Relaxed structures from a DFT study of an interstitial N2 molecule in amorphous In-Ga-Zn oxide (In:Ga:Zn = 1:3:2)

They can include metastable forms and reference structures, such as a clean host or a free molecule. Learned potentials proposed many of the starting structures, and made any amorphous part.

A periodic cell (Ga36In12N2O96Zn24), relaxed in r2SCAN:
170
Lattice="12.7676 0 0 0 12.7676 0 0 0 12.7676" pbc="T T T"
In 2.885 2.418 0.002
Ga 2.478 5.885 0.014
O 8.776 6.355 0.191
O 3.575 4.408 0.316
O 11.362 0.321 0.358
Ga 7.219 7.381 0.445
Ga 8.859 4.049 0.523
In 12.363 4.369 0.607
O 5.74 6.231 0.677
O 4.301 9.049 0.72
O 7.243 9.365 0.742
O 0.478 8.52 0.929
Zn 9.479 0.297 0.994
Ga 2.39 9.167 1.075
Ga 11.734 9.529 1.119
Ga 8.839 10.228 1.087
O 6.684 0.849 1.154
Ga 12.57 1.391 1.235
O 11.565 6.381 1.246
O 9.125 2.157 1.325
O 10.025 8.833 1.324
O 6.968 3.895 1.393
O 2.517 7.27 1.407
Zn 2.457 12.271 1.603
O 1.168 5.232 1.726
Ga 5.526 12.317 1.652
Zn 4.363 6.999 1.945
Zn 5.66 9.545 1.934
N 4.673 2.467 1.964
Ga 0.523 6.977 2.004
Ga 7.453 2.227 2.066
O 2.254 2.661 2.127
O 11.94 2.9 2.114
In 9.644 6.713 2.218
O 0.796 0.325 2.349
O 9.471 4.57 2.324
O 7.543 7.128 2.421
O 2.262 10.481 2.377
O 9.065 11.506 2.436
Zn 6.441 5.328 2.562
O 4.07 0.024 2.661
Ga 2.518 4.382 2.661
O 11.875 10.288 2.784
N 4.984 2.918 2.916
O 6.046 11.11 2.934
O 4.111 5.33 3.035
Ga 10.571 3.409 3.235
O 5.22 8.239 3.313
Zn 1.903 1.559 3.68
O 0.247 7.632 3.748
In 0.783 11.305 3.655
Zn 10.428 11.379 3.822
O 7.188 1.982 3.873
Zn 11.355 8.618 3.927
Zn 7.648 11.032 3.947
Ga 6.848 7.652 4.145
O 9.999 7.244 4.189
O 10.18 1.891 4.265
O 1.808 4.782 4.345
Ga 4.09 12.066 4.381
O 6.598 5.792 4.474
O 11.398 4.43 4.596
O 7.793 9.183 4.614
O 2.26 12.569 4.672
Zn 3.482 5.836 4.786
O 2.936 7.683 4.816
O 11.957 12.205 4.768
Ga 8.544 1.379 4.905
Zn 5.461 1.872 4.9
Ga 4.359 8.789 4.888
O 8.707 12.258 5.035
O 3.544 2.35 5.095
Ga 0.358 4.032 5.087
O 0.672 2.184 5.196
Ga 1.239 8.161 5.215
O 10.674 9.905 5.21
O 3.779 10.444 5.244
Zn 10.068 5.705 5.425
O 5.485 12.763 5.415
O 0.996 10.021 5.492
In 11.64 1.237 5.694
O 5.698 7.987 5.849
O 8.695 4.356 5.912
Ga 6.938 4.806 5.975
In 9.197 8.768 6.083
O 5.789 3.324 6.319
Zn 2.36 1.183 6.382
Ga 3.861 3.475 6.56
In 11.944 10.942 6.58
Ga 2.35 11.012 6.552
O 8.439 1.585 6.743
O 3.442 5.282 6.658
O 0.448 4.625 6.868
O 9.805 7.021 6.901
O 0.993 7.417 6.88
Ga 8.806 12.201 6.92
O 3.372 12.437 7.108
O 10.617 12.583 7.205
O 0.813 12.172 7.33
Ga 5.218 12.351 7.303
O 11.281 2.377 7.39
Zn 9.339 3.321 7.43
Ga 1.795 5.828 7.358
O 8.877 10.315 7.536
O 6.474 5.717 7.554
Ga 5.793 7.437 7.564
Zn 6.773 2.022 7.674
O 7.167 12.173 7.733
O 2.863 2.574 7.794
O 5.264 10.519 7.917
O 11.754 9.509 8.033
Ga 12.104 3.862 8.075
O 2.373 9.882 8.079
O 5.342 1.107 8.441
O 7.062 8.472 8.447
Zn 0.741 8.768 8.355
Ga 7.091 10.387 8.392
O 10.443 4.642 8.465
O 4.305 7.665 8.605
Zn 10.873 0.945 8.848
Ga 4.009 9.505 8.833
O 7.654 3.321 8.889
In 10.09 6.701 8.891
Zn 10.253 10.027 9.107
Ga 1.217 12.283 9.127
Ga 6.911 5.002 9.249
O 1.867 5.79 9.166
In 3.786 1.812 9.562
Zn 3.758 6.079 9.748
O 12.595 3.754 9.826
O 8.206 6.155 9.818
O 2.863 12.648 9.846
O 12.7 0.821 9.91
O 10.15 11.891 9.94
O 9.54 8.467 9.993
O 10.012 2.174 10.101
Ga 7.773 7.961 10.096
O 5.352 4.986 10.207
O 0.753 8.156 10.223
O 7.435 10.59 10.244
O 0.4 11.048 10.192
Zn 10.718 4.001 10.439
Ga 0.567 6.312 10.402
Ga 8.258 2.447 10.475
O 11.442 6.275 10.457
O 4.426 9.884 10.605
Ga 0.628 2.377 10.691
O 2.387 2.727 10.73
O 7.588 0.771 10.832
Ga 8.516 11.956 10.819
Ga 0.59 9.577 11.326
O 3.288 6.835 11.445
In 11.715 12.114 11.355
O 6.56 8.036 11.469
In 3.424 11.536 11.527
O 4.88 2.301 11.616
O 7.749 3.685 11.735
Zn 4.498 8.207 11.73
Zn 6.279 10.139 11.767
Zn 6.076 0.886 12.026
O 0.862 5.475 11.981
In 5.614 4.325 12.245
Zn 10.548 6.441 12.159
O 11.798 10.176 12.184
O 10.504 4.31 12.334
O 2.069 10.12 12.262
O 0.473 2.47 12.573
O 8.968 11.571 12.562
O 5.362 11.764 12.577
O 2.751 0.337 12.728

A periodic cell (Ga36In12N2O96Zn24), relaxed in HSE06:
170
Lattice="12.7676 0 0 0 12.7676 0 0 0 12.7676" pbc="T T T"
Ga 2.476 5.885 0.009
O 8.79 6.396 0.187
O 11.375 0.332 0.341
O 3.576 4.406 0.288
Ga 7.227 7.387 0.431
Ga 8.875 3.998 0.525
In 12.365 4.376 0.601
O 5.761 6.224 0.679
O 4.303 9.056 0.726
O 7.261 9.357 0.729
O 0.486 8.52 0.938
Zn 9.504 0.283 1
Ga 2.4 9.168 1.085
Ga 11.75 9.534 1.134
Ga 8.849 10.222 1.084
O 6.664 0.852 1.161
Ga 12.576 1.402 1.227
O 11.571 6.379 1.245
O 9.113 2.14 1.325
O 10.045 8.845 1.336
O 6.973 3.879 1.393
O 2.525 7.27 1.399
Zn 2.461 12.292 1.62
O 1.169 5.238 1.709
Ga 5.533 12.301 1.654
Zn 5.681 9.517 1.931
N 4.671 2.472 1.951
Ga 0.528 6.979 2.004
Zn 4.365 6.965 1.955
Ga 7.444 2.215 2.069
O 2.251 2.661 2.115
O 11.926 2.908 2.095
In 9.65 6.71 2.201
O 0.785 0.332 2.348
O 9.469 4.565 2.311
O 7.556 7.138 2.421
O 2.242 10.491 2.371
O 9.089 11.495 2.433
Zn 6.527 5.339 2.55
Ga 2.498 4.378 2.659
O 4.087 12.763 2.673
O 11.892 10.291 2.796
N 4.97 2.906 2.904
O 6.091 11.09 2.898
O 4.077 5.316 3.039
Ga 10.573 3.416 3.233
O 5.224 8.227 3.318
Zn 1.874 1.576 3.682
O 0.257 7.637 3.747
In 0.786 11.312 3.66
Zn 10.445 11.369 3.825
O 7.186 1.985 3.874
Zn 11.357 8.61 3.929
Zn 7.667 11.014 3.941
Ga 6.852 7.651 4.148
O 10.008 7.233 4.164
O 10.17 1.902 4.267
O 1.772 4.777 4.332
Ga 4.069 12.077 4.403
O 6.618 5.794 4.47
O 11.384 4.429 4.596
O 7.805 9.168 4.634
O 2.249 12.583 4.665
Zn 3.432 5.837 4.777
O 2.934 7.693 4.829
O 11.963 12.212 4.778
Ga 8.537 1.377 4.903
Zn 5.456 1.877 4.911
Ga 4.361 8.789 4.885
O 8.705 12.262 5.032
O 3.535 2.354 5.105
Ga 0.337 4.034 5.095
O 0.641 2.192 5.191
Ga 1.239 8.17 5.217
O 10.686 9.902 5.218
O 3.774 10.441 5.236
O 5.47 0.002 5.42
Zn 10.056 5.717 5.424
O 1.001 10.028 5.495
In 11.622 1.243 5.685
O 5.696 7.991 5.848
O 8.682 4.377 5.934
Ga 6.926 4.814 5.978
In 9.21 8.783 6.093
O 5.777 3.335 6.323
Zn 2.372 1.173 6.382
Ga 3.849 3.475 6.565
O 3.406 5.268 6.649
Ga 2.35 10.994 6.569
In 11.949 10.958 6.578
O 8.426 1.586 6.735
O 0.431 4.624 6.873
O 9.827 7.048 6.904
O 0.985 7.419 6.874
Ga 8.804 12.201 6.911
O 3.376 12.42 7.096
O 10.611 12.587 7.199
O 0.823 12.156 7.348
Ga 5.219 12.345 7.304
O 11.275 2.374 7.381
Zn 9.33 3.319 7.431
Ga 1.773 5.829 7.361
O 8.876 10.32 7.532
O 6.456 5.725 7.553
Ga 5.796 7.45 7.562
Zn 6.761 2.029 7.675
O 7.168 12.169 7.72
O 2.878 2.557 7.8
O 5.269 10.522 7.93
O 11.767 9.548 8.034
Ga 12.091 3.854 8.074
O 2.384 9.868 8.086
O 5.339 1.095 8.443
O 7.062 8.482 8.446
Zn 0.737 8.771 8.359
Ga 7.096 10.395 8.395
O 10.441 4.642 8.461
O 4.319 7.674 8.612
Zn 10.879 0.945 8.85
Ga 4.018 9.508 8.843
O 7.632 3.324 8.896
In 10.076 6.688 8.886
Zn 10.251 10.024 9.102
Ga 1.215 12.277 9.141
Ga 6.897 5.006 9.243
O 1.852 5.806 9.166
In 3.784 1.787 9.559
O 12.589 3.729 9.817
Zn 3.752 6.09 9.75
O 8.194 6.158 9.797
O 12.7 0.812 9.919
O 2.865 12.632 9.854
O 9.535 8.456 9.971
O 10.156 11.89 9.955
O 9.992 2.185 10.078
Ga 7.77 7.96 10.088
O 5.355 4.996 10.217
O 0.731 8.165 10.232
O 7.444 10.602 10.241
O 0.409 11.055 10.219
Zn 10.721 3.993 10.439
Ga 0.559 6.325 10.405
O 11.437 6.271 10.443
Ga 8.246 2.449 10.472
O 4.423 9.892 10.612
Ga 0.627 2.369 10.692
O 2.388 2.69 10.726
O 7.594 0.772 10.841
Ga 8.522 11.961 10.826
Ga 0.6 9.581 11.341
O 3.285 6.838 11.447
In 11.716 12.105 11.359
O 6.563 8.042 11.461
In 3.425 11.536 11.54
O 4.885 2.307 11.61
O 7.755 3.678 11.743
Zn 4.49 8.212 11.741
Zn 6.28 10.144 11.756
Zn 6.075 0.887 12.032
O 0.857 5.483 11.977
In 5.614 4.327 12.241
Zn 10.554 6.438 12.156
O 11.818 10.186 12.205
O 10.507 4.307 12.337
O 2.084 10.112 12.265
O 0.473 2.479 12.569
O 8.973 11.568 12.565
O 5.359 11.764 12.579
O 2.771 0.341 12.736
In 2.893 2.419 12.757
